Relaxed crystal structures

Ti2InSn (I4/mmm), relaxed in r2SCAN:
{"group": "I4/mmm", "cell": {"a": 4.264, "c": 8.495}, "sites": [["In", "2a", 0, 0, 0], ["Sn", "2b", 0, 0, 0.5], ["Ti", "4d", 0, 0.5, 0.25]]}

ZrTiIn2 (I4/mmm), relaxed in r2SCAN:
{"group": "I4/mmm", "cell": {"a": 4.321, "c": 8.821}, "sites": [["Ti", "2a", 0, 0, 0], ["Zr", "2b", 0, 0, 0.5], ["In", "4d", 0, 0.5, 0.25]]}

TiAu3 (I4/mmm), relaxed in r2SCAN:
{"group": "I4/mmm", "cell": {"a": 4.18, "c": 7.796}, "sites": [["Ti", "2a", 0, 0, 0], ["Au", "2b", 0, 0, 0.5], ["Au", "4d", 0, 0.5, 0.25]]}

HfTiPb2 (I4/mmm), relaxed in r2SCAN:
{"group": "I4/mmm", "cell": {"a": 4.584, "c": 8.464}, "sites": [["Ti", "2a", 0, 0, 0], ["Hf", "2b", 0, 0, 0.5], ["Pb", "4d", 0, 0.5, 0.25]]}

HfTiTl2 (I4/mmm), relaxed in r2SCAN:
{"group": "I4/mmm", "cell": {"a": 4.41, "c": 8.641}, "sites": [["Ti", "2a", 0, 0, 0], ["Hf", "2b", 0, 0, 0.5], ["Tl", "4d", 0, 0.5, 0.25]]}

TiAl2Ge (I-4m2), relaxed in r2SCAN:
{"group": "I-4m2", "cell": {"a": 3.806, "c": 8.458}, "sites": [["Ti", "2a", 0, 0, 0], ["Al", "2b", 0, 0, 0.5], ["Ge", "2c", 0, 0.5, 0.25], ["Al", "2d", 0, 0.5, 0.75]]}

TiAl2Ge (Pmma), relaxed in r2SCAN:
{"group": "Pmma", "cell": {"a": 3.786, "b": 3.785, "c": 8.883}, "sites": [["Ti", "2e", 0.25, 0, 0.1448], ["Ge", "2f", 0.25, 0.5, 0.8898], ["Al", "2f", 0.25, 0.5, 0.3857], ["Al", "2e", 0.25, 0, 0.6266]]}

TiAl2Ge (I4/mmm), relaxed in r2SCAN:
{"group": "I4/mmm", "cell": {"a": 3.835, "c": 16.874}, "sites": [["Ti", "4e", 0, 0, 0.123], ["Ge", "4e", 0, 0, 0.3813], ["Al", "4c", 0, 0.5, 0], ["Al", "4d", 0, 0.5, 0.25]]}
